Relaxed structures from a DFT study of one HF molecule in amorphous SiOCN with 11% H (modelled as Si40O40N18C10H14)

They can include metastable forms, forms that only their symmetry keeps from distorting, and reference structures, such as a clean host or a free molecule. Many lattices were held, and may come from another functional. Learned potentials proposed many of the starting structures, and made any amorphous part.

A cell of the film with one added HF (10 C, 1 F, 15 H, 18 N, 40 O and 40 Si atoms), relaxed in r2SCAN+rVV10:
124
Lattice="11.5978 0.2171 0.1081 0.2184 11.4868 0.0479 0.108 0.0469 11.7764" pbc="T T T"
O 9.159 3.043 0.107
Si 4.688 10.022 0.147
Si 2.869 4.247 0.157
Si 7.18 6.702 0.231
N 6.399 10.619 0.155
O 1.492 5.111 0.366
Si 4.374 6.949 0.354
O 4.765 1.889 0.666
N 8.303 5.518 0.753
O 11.489 2.345 0.919
Si 6.072 2.765 1.053
O 5.838 6.89 1.149
O 3.034 7.149 1.191
O 7.136 1.551 1.359
Si 0.519 5.564 1.61
O 4.058 9.732 1.621
Si 7.102 11.428 1.583
O 3.187 3.72 1.66
O 11.705 7.365 1.758
N 10.828 4.67 2.004
O 8.602 10.882 2.052
Si 9.156 5.095 2.17
O 5.783 3.817 2.281
Si 11.355 3.061 2.418
O 8.374 3.786 2.768
Si 2.766 6.869 2.755
O 10.82 9.452 2.845
O 6.112 11.233 2.864
O 1.218 2.785 3.04
Si 0.355 8.09 2.996
O 8.149 8.594 3.044
Si 2.409 3.913 3.066
C 1.589 5.507 3.083
Si 9.237 9.824 3.107
O 9.226 6.31 3.234
N 2.09 8.426 3.207
Si 3.507 9.512 3.168
O 4.601 1.94 3.313
O 4.236 6.431 3.265
H 2.459 0.377 3.434
O 10.345 2.435 3.538
H 5.85 9.23 3.572
Si 5.062 3.437 3.704
Si 4.83 0.454 3.857
Si 8.212 7.279 4.021
C 3.366 11.157 3.959
Si 8.876 2.969 4.094
C 5.003 8.842 4.145
N 3.574 4.056 4.313
N 6.823 6.351 4.426
Si 5.223 7.056 4.399
H 7.998 0.642 4.475
O 11.626 7.428 4.496
Si 0.765 5.755 4.684
O 9.356 10.322 4.673
C 8.127 1.567 5.033
N 6.135 3.572 5.029
H 3.071 11.036 5.009
H 5.033 9.35 5.12
O 5.528 0.732 5.307
N 8.735 4.252 5.287
O 11.37 4.786 5.317
O 8.825 7.905 5.378
Si 7.153 4.937 5.501
Si 3.481 5.076 5.729
H 8.925 1.351 5.76
Si 6.477 1.99 5.783
O 1.964 5.695 5.81
N 4.514 6.466 5.849
Si 9.372 9.323 5.964
Si 10.056 4.608 6.267
H 11.782 8.696 6.398
O 9.743 6.049 6.875
O 6.477 8.103 6.91
O 3.973 4.167 6.991
C 10.862 8.831 6.97
O 8.306 9.91 7.074
Si 5.513 6.806 7.186
C 6.685 5.348 7.341
N 6.092 2.331 7.425
O 10.137 3.446 7.434
Si 5.455 3.944 7.682
Si 10.296 7.25 7.824
H 11.047 9.571 7.761
F 4.66 10.702 7.926
Si 7.527 8.787 7.966
O 4.71 7.287 8.541
H 5.306 10.243 8.463
N 11.436 6.357 8.787
C 8.723 7.617 8.769
Si 6.624 1.634 8.918
Si 9.479 3.19 8.927
Si 7.79 5.95 8.89
H 0.756 6.536 8.869
O 8.056 2.422 9.064
O 5.096 4.134 9.242
O 7.337 11.619 9.248
H 11.541 2.138 9.313
N 6.537 9.262 9.332
C 9.018 4.816 9.713
H 9.742 10.596 9.738
N 10.685 2.293 9.843
Si 5.568 7.893 9.819
O 5.337 1.707 9.901
H 2.744 3.094 9.933
Si 10.591 5.736 10.163
C 6.58 6.359 10.302
Si 7.359 10.443 10.384
Si 9.191 8.223 10.529
C 9.219 10.07 10.54
Si 5.58 4.849 10.597
N 2.994 2.872 10.898
H 2.97 11.154 10.886
Si 4.18 1.568 11.036
O 11.32 4.561 11.017
O 10.336 7.136 11.015
N 4.66 8.452 11.15
N 3.924 11.378 11.163
Si 10.824 3.028 11.395
Si 8.284 4.275 11.368
N 4.203 5.414 11.434
N 6.644 3.764 11.46
H 9.59 10.435 11.506
O 8.07 8.14 11.748

A cell of the film with one added HF (10 C, 1 F, 15 H, 18 N, 40 O and 40 Si atoms), relaxed in r2SCAN+rVV10:
124
Lattice="11.5815 -0.0167 -0.0418 -0.0167 11.3919 0.1708 -0.0417 0.1703 11.4235" pbc="T T T"
Si 0.793 3.1 0.302
Si 3.897 7.57 0.28
Si 6.071 5.6 0.437
O 5.449 7.087 0.461
N 6.749 2.41 0.739
Si 3.993 10.44 0.662
O 5.367 11.355 0.76
Si 5.261 1.566 0.957
Si 11.034 5.581 1.015
O 0.917 6.276 1.002
N 1.967 2.104 1.06
N 11.361 3.901 1.359
N 2.979 4.66 1.708
N 3.07 7.471 1.784
Si 7.226 3.519 2.034
O 8.83 3.55 1.96
N 6.417 5.05 2.007
Si 2.073 6.099 2.184
H 9.956 7.319 2.217
Si 2.852 2.973 2.31
N 10.239 6.346 2.318
N 3.687 10.13 2.312
H 6.193 8.199 2.424
Si 10.298 3.253 2.571
H 11.299 1.155 2.657
C 4.392 1.784 2.736
Si 3.799 8.485 2.921
N 10.575 1.662 3.173
C 5.516 7.825 3.205
Si 3.636 0.078 3.258
Si 6.004 5.99 3.417
F 9.345 9.09 3.45
O 6.909 2.96 3.512
O 1.938 3.167 3.648
O 10.465 4.264 3.819
Si 10.914 5.831 3.801
O 2.144 0.371 3.908
C 1.288 5.959 3.929
H 9.135 9.835 4.014
O 4.89 4.994 4.138
H 5.919 8.275 4.123
Si 5.719 2.168 4.263
H 7.918 7.151 4.321
N 2.852 8.463 4.316
O 6.434 0.738 4.593
H 8.1 5.412 4.585
C 7.384 6.239 4.602
Si 10.254 0.912 4.687
Si 1.707 4.31 4.804
O 4.316 10.745 4.756
O 8.947 11.277 4.866
O 10.202 6.46 5.097
Si 1.786 7.373 5.064
O -0.013 0.144 5.279
Si 1.593 0.117 5.429
Si 3.495 9.539 5.462
H 11.039 3.595 5.587
O 0.455 8.149 5.606
O 3.045 4.29 5.73
Si 4.624 4.539 5.69
Si 7.484 11.358 5.698
O 9.779 1.919 5.857
N 5.449 2.956 5.856
N 7.194 9.702 5.914
C 0.431 3.84 6.031
H 6.208 9.434 5.979
O 2.174 10.112 6.19
Si 10.736 7.462 6.265
O 4.574 8.723 6.341
H 0.849 2.901 6.429
Si 6.797 6.233 6.351
O 2.59 6.984 6.451
O 2.199 1.102 6.583
N 5.088 5.977 6.612
O 9.623 8.591 6.589
O 7.377 4.805 6.83
Si 4.073 7.306 7.069
Si 8.104 8.848 7.089
C 7.481 0.844 7.219
O 7.302 7.45 7.304
Si 9.209 1.698 7.368
Si 5.941 2.085 7.394
Si 0.291 4.787 7.592
C 11.089 6.431 7.738
O 4.561 1.314 7.817
O 8.966 3.173 7.887
Si 2.997 0.845 8.016
O 1.837 4.92 8.088
Si 7.779 4.18 8.237
H 10.117 6.283 8.22
O 10.486 1.184 8.343
H 0.14 6.986 8.5
O 8.2 9.721 8.47
N 4.083 7.962 8.647
O 11.352 3.657 8.664
O 3.192 10.682 8.698
O 3.896 3.839 8.811
Si 7.225 10.997 8.86
C 6.508 3.091 9.047
O 8.528 5.389 9.012
Si 2.299 3.746 9.085
O 5.738 10.309 9.06
C 1.935 1.88 9.195
Si 0.023 2.127 9.188
H 3.68 7.321 9.334
Si 4.277 9.574 9.282
Si 4.982 3.507 9.969
H 8.979 0.419 10.161
C 7.884 0.521 10.234
Si 7.51 2.351 10.561
Si 8.787 5.084 10.571
O 8.747 3.446 10.705
N 1.877 4.213 10.695
O 11.387 2.25 10.768
O 3.038 6.62 10.856
Si 2.678 1.647 10.981
N 4.29 2.254 10.987
N 4.877 4.828 11.029
N 4.022 9.287 11.007
O 10.151 5.796 11.051
O 7.5 5.776 11.218
H 7.578 11.357 11.306
Si 3.178 5.074 11.426
O 2.732 11.462 11.455

A cell of the film with one added HF (10 C, 1 F, 15 H, 18 N, 40 O and 40 Si atoms), relaxed in r2SCAN+rVV10:
124
Lattice="11.5815 -0.0167 -0.0418 -0.0167 11.3919 0.1708 -0.0417 0.1703 11.4235" pbc="T T T"
Si 0.794 3.096 0.3
Si 3.904 7.574 0.278
Si 6.079 5.615 0.436
O 5.463 7.103 0.448
N 6.77 2.421 0.743
Si 4.011 10.445 0.658
O 5.383 11.364 0.755
Si 5.282 1.574 0.959
Si 11.05 5.581 1.014
O 0.935 6.257 1.023
N 1.965 2.07 1.065
N 11.366 3.889 1.354
H 1.072 0.719 1.493
N 2.996 4.642 1.709
N 3.091 7.461 1.789
F 0.395 11.398 1.786
O 8.831 3.687 1.94
Si 7.231 3.546 2.031
N 6.406 5.073 2.014
Si 2.096 6.09 2.189
Si 2.874 2.965 2.322
N 10.308 6.407 2.306
H 9.291 6.469 2.317
N 3.706 10.135 2.307
H 6.187 8.205 2.42
H 10.837 1.001 2.483
Si 10.278 3.271 2.571
C 4.416 1.787 2.732
Si 3.802 8.493 2.922
N 10.443 1.68 3.155
C 5.519 7.838 3.213
Si 3.672 0.078 3.263
Si 5.993 6.003 3.426
O 6.932 2.975 3.507
O 1.954 3.164 3.652
O 10.469 4.262 3.838
Si 10.95 5.826 3.795
O 2.194 0.403 3.909
C 1.302 5.954 3.924
O 4.885 5.005 4.145
H 5.926 8.297 4.125
Si 5.748 2.174 4.264
N 2.854 8.465 4.314
H 7.906 7.172 4.354
O 6.444 0.743 4.592
H 8.105 5.425 4.595
C 7.382 6.246 4.608
Si 10.227 0.934 4.685
Si 1.72 4.305 4.81
O 4.342 10.729 4.753
O 8.955 11.294 4.917
O 10.209 6.464 5.076
Si 1.79 7.376 5.063
O 0.001 0.206 5.253
Si 1.597 0.147 5.408
Si 3.492 9.545 5.462
H 11.053 3.6 5.598
O 0.459 8.142 5.608
O 3.055 4.286 5.74
Si 4.633 4.538 5.698
Si 7.504 11.353 5.69
O 9.804 1.961 5.868
N 5.468 2.964 5.854
N 7.178 9.703 5.922
C 0.447 3.845 6.037
H 6.19 9.456 6.02
O 2.166 10.132 6.169
Si 10.734 7.457 6.259
O 4.561 8.725 6.349
H 0.862 2.904 6.433
Si 6.799 6.237 6.365
O 2.593 6.976 6.447
O 2.219 1.116 6.572
N 5.092 5.976 6.621
O 9.616 8.578 6.576
O 7.394 4.81 6.833
Si 4.071 7.305 7.073
Si 8.103 8.855 7.083
C 7.489 0.849 7.218
O 7.303 7.455 7.311
Si 9.221 1.705 7.363
Si 5.961 2.082 7.392
Si 0.303 4.792 7.596
C 11.081 6.425 7.732
O 4.575 1.321 7.816
O 8.979 3.175 7.909
Si 3.013 0.846 8
O 1.844 4.938 8.106
Si 7.79 4.182 8.241
H 10.105 6.27 8.205
O 10.498 1.184 8.341
H 0.117 6.99 8.5
O 8.21 9.726 8.467
O 11.372 3.656 8.667
N 4.084 7.96 8.651
O 3.204 10.683 8.683
O 3.907 3.849 8.812
Si 7.236 11.002 8.856
C 6.519 3.094 9.048
O 8.522 5.396 9.025
Si 2.31 3.748 9.081
O 5.748 10.309 9.061
C 1.953 1.882 9.18
Si 0.036 2.121 9.18
H 3.685 7.32 9.339
Si 4.285 9.576 9.277
Si 5 3.518 9.964
H 8.99 0.419 10.164
C 7.895 0.522 10.235
Si 7.525 2.351 10.559
Si 8.796 5.08 10.578
O 8.764 3.443 10.706
N 1.902 4.188 10.708
O 11.406 2.243 10.76
O 3.042 6.614 10.865
Si 2.706 1.656 10.95
N 4.306 2.275 10.994
N 4.895 4.839 11.024
N 4.025 9.291 11.004
O 10.158 5.794 11.058
O 7.522 5.779 11.247
H 7.588 11.358 11.306
Si 3.197 5.068 11.428
O 2.763 11.476 11.439

A cell of the film with one added HF (10 C, 1 F, 15 H, 18 N, 40 O and 40 Si atoms), relaxed in r2SCAN+rVV10:
124
Lattice="11.5815 -0.0167 -0.0418 -0.0167 11.3919 0.1708 -0.0417 0.1703 11.4235" pbc="T T T"
H 10.869 0.869 0.16
Si 0.835 3.107 0.319
Si 3.912 7.578 0.281
Si 6.08 5.611 0.439
O 5.468 7.101 0.451
F 10.462 0.191 0.716
N 6.779 2.423 0.744
Si 4.013 10.447 0.661
O 5.387 11.361 0.765
Si 5.29 1.573 0.96
Si 11.052 5.58 1.018
O 0.934 6.262 1.032
N 2.007 2.105 1.054
N 11.367 3.883 1.345
N 3.002 4.657 1.713
N 3.092 7.472 1.789
O 8.84 3.696 1.938
Si 7.24 3.548 2.032
N 6.415 5.076 2.017
Si 2.102 6.097 2.193
Si 2.878 2.967 2.317
N 10.31 6.395 2.319
H 9.292 6.452 2.334
N 3.703 10.138 2.309
H 10.462 0.966 2.399
H 6.189 8.21 2.422
Si 10.284 3.268 2.571
C 4.422 1.791 2.736
Si 3.805 8.499 2.924
N 10.408 1.669 3.149
C 5.522 7.842 3.215
Si 3.661 0.086 3.259
Si 5.998 6.007 3.428
O 6.94 2.975 3.508
O 1.962 3.169 3.654
O 10.502 4.244 3.841
Si 10.963 5.816 3.804
O 2.178 0.394 3.904
C 1.311 5.957 3.93
O 4.892 5.008 4.147
H 5.93 8.301 4.126
Si 5.753 2.174 4.261
N 2.854 8.471 4.316
H 7.911 7.178 4.356
O 6.452 0.743 4.59
H 8.11 5.431 4.597
C 7.388 6.252 4.611
Si 10.23 0.933 4.69
Si 1.729 4.305 4.814
O 4.335 10.741 4.754
O 8.964 11.287 4.921
O 10.22 6.444 5.088
Si 1.794 7.379 5.065
O 0.004 0.215 5.269
Si 1.601 0.15 5.413
Si 3.492 9.552 5.463
H 11.064 3.593 5.612
O 0.458 8.142 5.607
O 3.063 4.287 5.745
Si 4.641 4.54 5.698
Si 7.509 11.352 5.688
O 9.811 1.963 5.87
N 5.477 2.966 5.854
N 7.18 9.703 5.922
C 0.457 3.847 6.048
H 6.192 9.458 6.021
O 2.167 10.135 6.175
Si 10.738 7.453 6.263
O 4.563 8.729 6.347
H 0.88 2.909 6.445
Si 6.804 6.24 6.368
O 2.596 6.979 6.448
O 2.228 1.12 6.575
N 5.098 5.98 6.622
O 9.615 8.571 6.572
O 7.403 4.815 6.835
Si 4.075 7.309 7.072
Si 8.105 8.855 7.083
C 7.495 0.851 7.215
O 7.304 7.457 7.317
Si 9.225 1.707 7.363
Si 5.969 2.087 7.391
Si 0.312 4.799 7.604
C 11.094 6.433 7.742
O 4.585 1.324 7.818
O 8.99 3.176 7.909
Si 3.023 0.852 8.004
O 1.856 4.941 8.102
Si 7.8 4.185 8.241
H 10.122 6.282 8.225
O 10.512 1.189 8.342
H 0.139 7 8.5
O 8.216 9.73 8.464
N 4.083 7.963 8.65
O 11.381 3.665 8.686
O 3.207 10.688 8.687
O 3.918 3.853 8.812
Si 7.234 11.002 8.852
C 6.529 3.1 9.048
O 8.54 5.393 9.026
O 5.749 10.304 9.048
Si 2.323 3.758 9.085
C 1.965 1.889 9.188
Si 0.061 2.126 9.159
H 3.682 7.323 9.338
Si 4.287 9.577 9.278
Si 5.007 3.516 9.967
H 8.976 0.407 10.146
C 7.884 0.521 10.226
Si 7.529 2.349 10.558
Si 8.803 5.072 10.58
O 8.78 3.432 10.706
N 1.895 4.216 10.698
O 11.429 2.221 10.765
O 3.048 6.622 10.866
Si 2.715 1.654 10.976
N 4.324 2.261 10.984
N 4.894 4.835 11.03
N 4.034 9.293 11.005
O 10.156 5.798 11.066
O 7.518 5.761 11.239
H 7.597 11.356 11.302
Si 3.197 5.077 11.432
O 2.759 11.468 11.44

A cell of the film with one added HF (10 C, 1 F, 15 H, 18 N, 40 O and 40 Si atoms), relaxed in r2SCAN+rVV10:
124
Lattice="11.5815 -0.0167 -0.0418 -0.0167 11.3919 0.1708 -0.0417 0.1703 11.4235" pbc="T T T"
Si 0.813 3.087 0.304
Si 3.911 7.58 0.281
Si 6.079 5.61 0.44
O 5.467 7.099 0.454
N 6.771 2.422 0.744
Si 4.009 10.448 0.662
O 5.384 11.363 0.764
Si 5.28 1.574 0.96
Si 11.062 5.564 1.003
O 0.924 6.282 1.036
N 1.997 2.106 1.057
N 11.375 3.888 1.355
N 2.997 4.665 1.711
N 3.094 7.475 1.788
O 8.841 3.658 1.95
Si 7.235 3.539 2.035
N 6.423 5.074 2.017
Si 2.103 6.107 2.192
Si 2.871 2.974 2.311
H 9.286 6.381 2.339
N 10.308 6.419 2.305
H 10.847 8.026 2.336
N 3.7 10.142 2.311
H 6.189 8.213 2.416
H 10.981 1.034 2.516
F 11.265 8.875 2.532
Si 10.296 3.263 2.569
C 4.413 1.795 2.736
Si 3.803 8.503 2.924
N 10.51 1.672 3.162
C 5.523 7.845 3.21
Si 3.65 0.088 3.26
Si 6 6.01 3.426
O 6.934 2.969 3.51
O 1.958 3.177 3.648
O 10.46 4.271 3.826
Si 10.971 5.821 3.812
O 2.167 0.393 3.91
C 1.308 5.965 3.928
O 4.895 5.012 4.147
H 5.932 8.304 4.121
Si 5.741 2.174 4.263
N 2.864 8.47 4.321
H 7.911 7.187 4.354
O 6.436 0.744 4.596
H 8.115 5.438 4.595
C 7.391 6.258 4.607
Si 10.24 0.916 4.694
Si 1.731 4.31 4.811
O 4.33 10.748 4.754
O 8.947 11.307 4.898
O 10.218 6.48 5.069
Si 1.796 7.389 5.07
O -0.002 0.178 5.274
Si 1.597 0.135 5.421
Si 3.502 9.552 5.465
H 11.059 3.596 5.586
O 0.473 8.145 5.64
O 3.063 4.294 5.74
Si 4.642 4.545 5.699
Si 7.502 11.358 5.688
O 9.814 1.955 5.865
N 5.471 2.969 5.855
N 7.186 9.707 5.923
C 0.449 3.847 6.029
H 6.199 9.457 6.021
O 2.178 10.128 6.184
Si 10.741 7.464 6.267
O 4.576 8.732 6.348
H 0.867 2.906 6.424
Si 6.807 6.244 6.365
O 2.607 6.978 6.447
O 2.212 1.113 6.581
N 5.103 5.982 6.623
O 9.623 8.585 6.583
O 7.403 4.816 6.827
Si 4.082 7.313 7.073
Si 8.11 8.86 7.086
C 7.493 0.853 7.216
O 7.312 7.459 7.313
Si 9.226 1.707 7.362
Si 5.96 2.086 7.391
Si 0.3 4.787 7.593
C 11.073 6.417 7.733
O 4.574 1.326 7.814
O 8.981 3.179 7.901
Si 3.012 0.852 8.01
O 1.843 4.932 8.094
Si 7.79 4.184 8.236
H 10.096 6.258 8.199
O 10.498 1.186 8.345
H 0.106 6.978 8.506
O 8.216 9.731 8.47
O 11.369 3.654 8.666
N 4.092 7.968 8.651
O 3.208 10.689 8.693
O 3.906 3.855 8.815
Si 7.239 11.007 8.855
C 6.519 3.099 9.046
O 8.522 5.396 9.023
Si 2.308 3.755 9.087
O 5.752 10.315 9.058
C 1.954 1.887 9.194
Si 0.039 2.123 9.187
H 3.686 7.329 9.337
Si 4.29 9.582 9.281
Si 4.996 3.516 9.966
H 8.989 0.425 10.163
C 7.894 0.526 10.234
Si 7.522 2.354 10.558
Si 8.793 5.077 10.575
O 8.765 3.442 10.707
N 1.886 4.22 10.7
O 11.405 2.241 10.769
O 3.046 6.625 10.865
Si 2.702 1.652 10.976
N 4.313 2.262 10.986
N 4.892 4.835 11.031
N 4.037 9.295 11.007
O 10.154 5.793 11.063
O 7.522 5.777 11.246
H 7.586 11.361 11.304
Si 3.191 5.078 11.428
O 2.755 11.467 11.443

A cell of the film with one added HF (10 C, 1 F, 15 H, 18 N, 40 O and 40 Si atoms), relaxed in r2SCAN+rVV10:
124
Lattice="11.5815 -0.0167 -0.0418 -0.0167 11.3919 0.1708 -0.0417 0.1703 11.4235" pbc="T T T"
Si 3.891 7.579 0.246
Si 0.787 3.094 0.268
Si 6.062 5.611 0.406
O 5.445 7.099 0.427
Si 3.993 10.45 0.628
N 6.749 2.422 0.71
O 5.367 11.364 0.731
Si 5.259 1.576 0.924
N 1.969 2.106 1.023
Si 11.035 5.588 0.975
O 0.915 6.274 0.99
N 11.357 3.898 1.319
N 2.983 4.663 1.676
N 3.069 7.478 1.754
O 8.821 3.634 1.924
Si 7.217 3.535 2.002
N 6.407 5.072 1.983
Si 2.079 6.1 2.152
Si 2.847 2.975 2.273
N 10.287 6.413 2.267
H 9.269 6.467 2.277
N 3.685 10.141 2.28
H 6.169 8.213 2.393
Si 10.285 3.278 2.537
H 11.145 1.117 2.553
C 4.387 1.794 2.702
Si 3.786 8.498 2.889
N 10.523 1.684 3.133
Si 3.63 0.091 3.222
C 5.501 7.84 3.183
Si 5.984 6.005 3.393
O 6.907 2.968 3.478
O 1.936 3.17 3.613
O 10.444 4.275 3.802
Si 10.929 5.839 3.76
O 2.132 0.379 3.862
C 1.283 5.961 3.886
O 4.876 5.007 4.11
H 5.908 8.297 4.097
Si 5.714 2.176 4.231
H 7.892 7.183 4.324
N 2.83 8.476 4.28
O 6.403 0.742 4.563
H 8.094 5.437 4.569
C 7.369 6.256 4.578
Si 10.214 0.933 4.654
O 4.283 10.76 4.737
Si 1.7 4.31 4.771
O 8.919 11.323 4.848
O 10.199 6.481 5.041
Si 1.77 7.376 5.024
O 11.553 0.166 5.191
Si 1.569 0.158 5.376
Si 3.471 9.547 5.428
H 11.036 3.599 5.554
O 0.443 8.152 5.567
O 3.036 4.301 5.699
Si 4.615 4.545 5.662
Si 7.478 11.364 5.651
O 9.788 1.961 5.831
N 5.443 2.969 5.822
N 7.16 9.713 5.883
C 0.428 3.846 5.997
H 6.172 9.472 5.987
Si 10.719 7.471 6.236
O 2.129 10.125 6.151
Si 6.779 6.247 6.333
O 4.54 8.736 6.317
H 0.845 2.906 6.394
O 2.571 6.996 6.415
O 2.206 1.111 6.537
O 9.583 8.581 6.519
N 5.071 5.987 6.583
O 7.365 4.818 6.8
Si 4.053 7.312 7.042
Si 8.084 8.862 7.047
C 7.471 0.857 7.18
Si 9.203 1.713 7.33
O 7.275 7.466 7.282
Si 5.942 2.091 7.359
H 1.161 9.574 7.475
Si 0.281 4.792 7.558
C 11.05 6.416 7.693
O 4.557 1.331 7.784
O 8.959 3.186 7.863
Si 2.996 0.859 7.979
O 1.826 4.936 8.058
H 10.06 6.244 8.131
F 0.497 9.462 8.143
Si 7.767 4.188 8.206
O 10.473 1.192 8.309
O 8.191 9.732 8.429
H 0.049 6.987 8.484
O 11.357 3.655 8.631
N 4.058 7.971 8.617
O 3.193 10.689 8.64
O 3.886 3.855 8.78
Si 7.22 11.009 8.819
C 6.499 3.099 9.014
O 8.499 5.402 8.988
O 5.731 10.316 9.026
Si 2.287 3.757 9.05
C 1.934 1.887 9.156
Si 0.018 2.12 9.15
Si 4.271 9.583 9.247
H 3.643 7.337 9.303
Si 4.976 3.516 9.932
H 8.972 0.423 10.121
C 7.878 0.528 10.198
Si 7.505 2.356 10.525
Si 8.776 5.087 10.54
O 11.387 2.242 10.732
O 8.742 3.45 10.673
N 1.871 4.216 10.665
O 3.03 6.625 10.829
Si 2.678 1.654 10.942
N 4.29 2.263 10.953
N 4.875 4.836 10.996
O 10.139 5.796 11.023
N 4.019 9.296 10.973
O 7.502 5.787 11.209
H 7.571 11.362 11.267
Si 3.173 5.077 11.392
O 2.736 11.469 11.414

A cell of the film with one added HF (10 C, 1 F, 15 H, 18 N, 40 O and 40 Si atoms), relaxed in r2SCAN+rVV10:
124
Lattice="11.5815 -0.0167 -0.0418 -0.0167 11.3919 0.1708 -0.0417 0.1703 11.4235" pbc="T T T"
Si 0.81 3.089 0.331
Si 3.91 7.579 0.313
Si 6.082 5.61 0.471
O 5.465 7.099 0.491
Si 4.007 10.45 0.691
N 6.771 2.423 0.775
O 5.382 11.363 0.798
Si 5.28 1.576 0.991
Si 11.048 5.575 1.045
N 1.996 2.105 1.083
O 0.925 6.27 1.058
N 11.374 3.886 1.38
N 2.998 4.663 1.744
N 3.083 7.476 1.817
O 8.844 3.635 1.984
N 6.436 5.079 2.048
Si 7.241 3.538 2.068
Si 2.093 6.1 2.216
Si 2.866 2.972 2.339
N 10.294 6.38 2.344
H 9.278 6.456 2.349
N 3.689 10.145 2.34
H 10.944 0.988 2.53
H 6.179 8.219 2.458
Si 10.305 3.247 2.595
C 4.408 1.795 2.766
Si 3.793 8.505 2.951
N 10.509 1.648 3.179
C 5.51 7.845 3.247
Si 3.639 0.094 3.288
O 6.924 2.974 3.543
Si 5.998 6.01 3.456
F 11.226 9.709 3.451
O 1.95 3.171 3.676
Si 10.942 5.801 3.825
O 2.156 0.405 3.938
O 10.483 4.231 3.87
C 1.293 5.956 3.954
O 4.895 5.004 4.172
H 5.913 8.302 4.161
H 11.465 9.245 4.245
Si 5.735 2.176 4.294
N 2.838 8.475 4.342
H 7.9 7.192 4.393
O 6.433 0.745 4.625
H 8.098 5.445 4.647
C 7.376 6.266 4.65
Si 10.237 0.916 4.718
Si 1.716 4.304 4.836
O 4.311 10.75 4.785
O 8.954 11.29 4.948
O 10.208 6.429 5.118
Si 1.781 7.378 5.077
O 0.001 0.236 5.367
Si 1.601 0.171 5.457
Si 3.471 9.56 5.492
H 11.055 3.587 5.644
O 0.412 8.174 5.565
Si 4.63 4.545 5.724
Si 7.5 11.363 5.72
O 3.051 4.303 5.763
O 9.782 1.974 5.865
N 5.461 2.97 5.888
N 7.165 9.714 5.954
C 0.45 3.846 6.073
H 6.177 9.472 6.052
O 2.141 10.136 6.203
Si 10.716 7.447 6.282
Si 6.773 6.26 6.401
O 4.538 8.737 6.378
H 0.876 2.911 6.475
O 2.546 7.011 6.488
O 2.261 1.13 6.603
N 5.064 5.998 6.64
O 9.596 8.566 6.587
O 7.358 4.834 6.875
Si 4.042 7.321 7.103
Si 8.089 8.864 7.112
C 7.492 0.861 7.246
Si 9.221 1.726 7.372
Si 5.966 2.095 7.426
O 7.28 7.472 7.354
Si 0.316 4.798 7.628
C 11.123 6.451 7.759
O 4.591 1.328 7.867
O 8.979 3.202 7.901
Si 3.027 0.861 8.045
O 1.859 4.937 8.127
Si 7.791 4.199 8.268
H 10.161 6.316 8.268
O 10.498 1.212 8.354
H 0.19 7.022 8.493
O 8.222 9.74 8.489
O 11.369 3.677 8.704
N 4.071 7.97 8.681
O 3.212 10.692 8.717
O 3.917 3.856 8.845
Si 7.24 11.013 8.883
O 8.547 5.405 9.044
C 6.528 3.107 9.082
Si 2.32 3.757 9.119
O 5.756 10.307 9.087
C 1.956 1.892 9.218
Si 0.038 2.138 9.208
Si 4.29 9.583 9.311
H 3.684 7.327 9.375
Si 5.003 3.517 10.001
H 8.992 0.43 10.185
C 7.897 0.529 10.263
Si 7.527 2.358 10.59
Si 8.801 5.083 10.6
O 8.77 3.446 10.732
N 1.893 4.216 10.729
O 11.408 2.241 10.79
O 3.049 6.624 10.895
Si 2.702 1.655 11.004
N 4.315 2.261 11.015
N 4.037 9.294 11.038
N 4.893 4.835 11.067
O 10.156 5.799 11.092
O 7.515 5.773 11.258
H 7.596 11.361 11.334
Si 3.193 5.076 11.461
O 2.755 11.469 11.466
